Relaxed point defects in Ta2C3W (P63mc)

Each is one defect in a periodic cell, named by the atoms that it adds and removes. Nearby atoms may have rearranged, and its site needn't be the most stable one. Unless it was free, the lattice is the bulk crystal's, which may come from another functional.

Cu in place of one Ta atom (C54CuTa35W18), relaxed in r2SCAN:
108
Lattice="-9.164 0 0 4.582 -7.9362 0 0 0 16.1743" pbc="T T T"
Ta -6.076 -5.339 0.029
Ta -3.083 -5.339 0.029
Ta -7.662 -2.593 0.029
Ta -1.499 -2.593 0.03
Ta -6.165 -0.001 0.029
Ta -2.995 -0.002 0.03
Ta -4.58 -2.644 0.057
Cu -4.58 -7.935 0.157
C -4.58 -6.151 1.313
C -1.529 -6.174 1.286
C 1.533 -6.174 1.286
C -6.113 -3.529 1.288
C -3.046 -3.529 1.288
C 0.002 -3.521 1.286
C -7.617 -0.891 1.313
C -4.58 -0.874 1.288
C -1.542 -0.89 1.312
Ta -3.06 -7.058 2.626
Ta 3.065 -7.058 2.625
Ta 0.002 -7.049 2.625
Ta -1.522 -4.41 2.625
Ta 1.526 -4.41 2.625
Ta 0.002 -1.753 2.625
Ta -4.58 -4.383 2.65
Ta -6.086 -1.774 2.65
Ta -3.074 -1.775 2.65
C -4.579 -6.168 4.133
C -1.529 -6.173 4.132
C 1.533 -6.173 4.132
C -6.106 -3.525 4.139
C -3.053 -3.525 4.14
C 0.002 -3.522 4.132
C -7.631 -0.882 4.133
C -4.58 -0.882 4.14
C -1.528 -0.882 4.133
W -3.054 -7.054 5.477
W 0.002 -7.052 5.475
W 3.058 -7.054 5.477
W -4.58 -4.409 5.487
W -1.524 -4.408 5.475
W 1.529 -4.408 5.475
W -6.108 -1.762 5.487
W -3.051 -1.762 5.487
W 0.002 -1.76 5.477
C -4.58 -6.172 6.777
C -1.526 -6.172 6.774
C 1.531 -6.172 6.774
C -6.107 -3.526 6.778
C -3.052 -3.526 6.778
C 0.002 -3.524 6.774
C -7.635 -0.88 6.777
C -4.58 -0.88 6.778
C -1.525 -0.88 6.777
Ta -4.58 -7.935 8.132
Ta -1.525 -7.935 8.135
Ta 1.53 -7.935 8.135
Ta -6.107 -5.289 8.135
Ta -3.052 -5.289 8.135
Ta 0.002 -5.289 8.127
Ta -7.634 -2.644 8.135
Ta -4.58 -2.644 8.138
Ta -1.525 -2.644 8.135
C -3.053 -7.053 9.383
C 0.002 -7.053 9.38
C 3.057 -7.053 9.383
C -4.58 -4.408 9.385
C -1.525 -4.408 9.38
C 1.529 -4.408 9.38
C -6.108 -1.762 9.385
C -3.052 -1.762 9.385
C 0.002 -1.762 9.383
Ta -4.58 -6.174 10.723
Ta -1.525 -6.172 10.712
Ta 1.53 -6.172 10.712
Ta -6.106 -3.525 10.722
Ta -3.053 -3.525 10.722
Ta 0.002 -3.526 10.712
Ta -7.637 -0.879 10.723
Ta -4.58 -0.882 10.722
Ta -1.522 -0.879 10.723
C -3.051 -7.052 12.219
C 0.002 -7.056 12.207
C 3.056 -7.053 12.219
C -4.58 -4.412 12.22
C -1.528 -4.406 12.207
C 1.532 -4.406 12.207
C -6.11 -1.76 12.22
C -3.049 -1.76 12.221
C 0.002 -1.764 12.219
W -1.515 -6.166 13.543
W 1.52 -6.166 13.543
W 0.002 -3.537 13.543
W -4.58 -6.176 13.577
W -6.109 -3.527 13.564
W -3.051 -3.527 13.564
W -7.638 -0.878 13.577
W -4.58 -0.879 13.564
W -1.521 -0.878 13.577
C -3.04 -7.046 14.836
C 3.045 -7.046 14.837
C 0.002 -1.777 14.837
C 0.002 -7.054 14.852
C -4.58 -4.412 14.859
C -1.526 -4.407 14.852
C 1.53 -4.407 14.852
C -6.11 -1.761 14.859
C -3.049 -1.76 14.86
Ta 0.002 -5.29 16.17

Cu in place of one W atom (C54CuTa36W17), relaxed in r2SCAN:
108
Lattice="-9.164 0 0 4.582 -7.9362 0 0 0 16.1743" pbc="T T T"
Ta -3.052 -5.286 0.044
Ta -6.104 0 0.045
Ta -0.001 0 0.045
Ta 1.53 -7.929 0.052
Ta -6.106 -5.29 0.051
Ta 0.002 -5.29 0.05
Ta -7.634 -2.643 0.05
Ta -4.585 -2.647 0.051
Ta -1.52 -2.647 0.052
C -4.577 -6.173 1.303
C -1.528 -6.173 1.303
C 1.53 -6.17 1.298
C -6.108 -3.526 1.298
C -3.052 -3.525 1.289
C 0.003 -3.526 1.298
C -7.634 -0.877 1.303
C -4.579 -0.881 1.289
C -1.525 -0.88 1.289
Ta -0.001 -7.056 2.638
Ta 3.06 -7.056 2.638
Ta -4.576 -4.409 2.638
Ta -1.529 -4.409 2.638
Ta 1.53 -4.408 2.629
Ta -6.106 -1.758 2.638
Ta -3.052 -1.762 2.622
Ta 0.002 -1.758 2.638
Ta -3.052 -7.053 2.663
C 1.53 -6.17 4.123
C -4.672 -6.118 4.09
C -1.432 -6.118 4.09
C -6.108 -3.526 4.123
C -3.052 -3.532 4.143
C 0.004 -3.527 4.123
C -7.634 -0.987 4.09
C -4.585 -0.877 4.143
C -1.519 -0.877 4.143
Cu -3.056 -7.05 5.259
W 0.013 -7.039 5.479
W 3.046 -7.039 5.479
W -4.597 -4.406 5.479
W -1.507 -4.406 5.479
W 1.53 -4.408 5.469
W -6.114 -1.778 5.479
W -3.052 -1.762 5.474
W 0.009 -1.779 5.479
C 1.529 -6.173 6.781
C -4.63 -6.142 6.808
C -1.474 -6.142 6.808
C -6.105 -3.525 6.781
C -3.052 -3.527 6.767
C 0 -3.525 6.781
C -7.634 -0.939 6.808
C -4.58 -0.88 6.767
C -1.524 -0.88 6.767
Ta -4.56 -7.924 8.067
Ta -1.545 -7.924 8.067
Ta 1.529 -7.934 8.141
Ta -3.052 -5.312 8.067
Ta -4.581 -2.645 8.141
Ta -1.524 -2.645 8.141
Ta 0.01 -5.285 8.173
Ta 3.049 -5.285 8.173
Ta 1.529 -2.653 8.173
C -3.052 -7.053 9.367
C -0.004 -7.057 9.385
C 3.063 -7.057 9.385
C -4.573 -4.411 9.384
C -1.531 -4.411 9.385
C 1.53 -4.408 9.433
C -6.107 -1.756 9.384
C -3.052 -1.763 9.388
C 0.002 -1.756 9.385
Ta -4.576 -6.174 10.716
Ta -1.529 -6.174 10.716
Ta 1.53 -6.178 10.728
Ta -6.101 -3.523 10.728
Ta -3.052 -3.532 10.71
Ta -0.004 -3.523 10.728
Ta -7.634 -0.876 10.716
Ta -4.584 -0.878 10.71
Ta -1.52 -0.878 10.71
C -3.052 -7.053 12.216
C 0 -7.052 12.223
C 3.059 -7.052 12.223
C -4.58 -4.41 12.223
C -1.525 -4.41 12.223
C 1.53 -4.408 12.229
C -6.109 -1.761 12.223
C -3.052 -1.762 12.217
C 0.004 -1.761 12.223
W -4.578 -6.172 13.563
W -1.526 -6.172 13.563
W 1.53 -6.171 13.568
W -6.107 -3.526 13.568
W -3.052 -3.526 13.561
W 0.003 -3.526 13.568
W -7.634 -0.879 13.563
W -4.58 -0.88 13.561
W -1.525 -0.88 13.561
C -3.052 -7.053 14.868
C 0.001 -7.054 14.863
C 3.059 -7.054 14.863
C -4.578 -4.409 14.863
C -1.527 -4.409 14.863
C 1.53 -4.408 14.867
C -6.107 -1.76 14.863
C -3.052 -1.762 14.865
C 0.003 -1.76 14.863

Cu in place of one C atom (C53CuTa36W18), relaxed in r2SCAN:
108
Lattice="-9.164 0 0 4.582 -7.9362 0 0 0 16.1743" pbc="T T T"
Ta -4.582 -7.916 0.04
Ta -6.092 -5.301 0.04
Ta -3.072 -5.301 0.04
Ta 0 -5.292 0.025
Ta -7.636 -2.645 0.025
Ta -4.582 -2.643 0.024
Ta -1.528 -2.645 0.025
Ta -6.108 -0.001 0.024
Ta -3.056 -0.001 0.024
C -4.582 -6.173 1.337
C -1.508 -6.166 1.271
C 1.508 -6.166 1.271
C -6.124 -3.514 1.271
C -3.04 -3.514 1.271
C 0 -3.527 1.299
C -7.633 -0.901 1.271
C -4.582 -0.882 1.273
C -1.531 -0.901 1.271
Ta -2.975 -7.1 2.552
Ta 0 -7.057 2.63
Ta 2.975 -7.1 2.552
Ta -1.532 -4.412 2.634
Ta 1.532 -4.412 2.634
Ta -4.582 -4.318 2.552
Ta -6.107 -1.763 2.63
Ta -3.057 -1.763 2.63
Ta 0 -1.759 2.634
Cu -4.582 -6.173 4.103
C -1.511 -6.191 4.136
C 1.511 -6.191 4.136
C -6.102 -3.504 4.136
C -3.062 -3.504 4.136
C 0 -3.527 4.133
C -7.613 -0.887 4.136
C -4.582 -0.882 4.133
C -1.551 -0.887 4.136
W 0 -7.047 5.48
W -1.531 -4.411 5.479
W 1.531 -4.411 5.479
W -6.116 -1.767 5.48
W -3.048 -1.767 5.48
W 0 -1.759 5.479
W -2.948 -7.116 5.565
W 2.948 -7.116 5.565
W -4.582 -4.286 5.565
C -4.582 -6.173 6.716
C -1.498 -6.163 6.801
C 1.498 -6.163 6.801
C -6.132 -3.506 6.801
C -3.032 -3.506 6.801
C 0 -3.527 6.765
C -7.63 -0.912 6.801
C -4.582 -0.882 6.791
C -1.534 -0.912 6.801
Ta -4.582 -7.919 8.116
Ta -6.094 -5.299 8.116
Ta -3.07 -5.299 8.116
Ta 0 -5.294 8.145
Ta -7.634 -2.644 8.145
Ta -4.582 -2.645 8.149
Ta -1.53 -2.644 8.145
Ta -6.109 0 8.149
Ta -3.055 0 8.149
C -3.059 -7.052 9.385
C 0 -7.058 9.394
C 3.059 -7.052 9.385
C -4.582 -4.414 9.385
C -1.537 -4.415 9.385
C 1.537 -4.415 9.385
C -6.106 -1.762 9.394
C -3.058 -1.762 9.394
C 0 -1.752 9.385
Ta -4.582 -6.173 10.719
Ta -1.528 -6.173 10.721
Ta 1.528 -6.173 10.721
Ta -6.109 -3.528 10.721
Ta -3.055 -3.528 10.721
Ta 0 -3.527 10.723
Ta -7.637 -0.881 10.721
Ta -4.582 -0.882 10.727
Ta -1.527 -0.881 10.721
C -3.053 -7.056 12.216
C 0 -7.053 12.218
C 3.053 -7.056 12.216
C -4.582 -4.407 12.216
C -1.524 -4.407 12.217
C 1.524 -4.407 12.217
C -6.111 -1.765 12.218
C -3.053 -1.765 12.218
C 0 -1.768 12.217
W -4.582 -6.173 13.555
W -1.528 -6.173 13.557
W 1.528 -6.173 13.557
W -6.109 -3.528 13.557
W -3.055 -3.528 13.557
W 0 -3.527 13.559
W -7.637 -0.882 13.557
W -4.582 -0.882 13.556
W -1.527 -0.882 13.557
C -3.057 -7.053 14.848
C 0 -7.055 14.849
C 3.057 -7.053 14.848
C -4.582 -4.412 14.848
C -6.108 -1.763 14.849
C -3.056 -1.763 14.849
C -1.534 -4.413 14.854
C 1.534 -4.413 14.854
C 0 -1.755 14.854
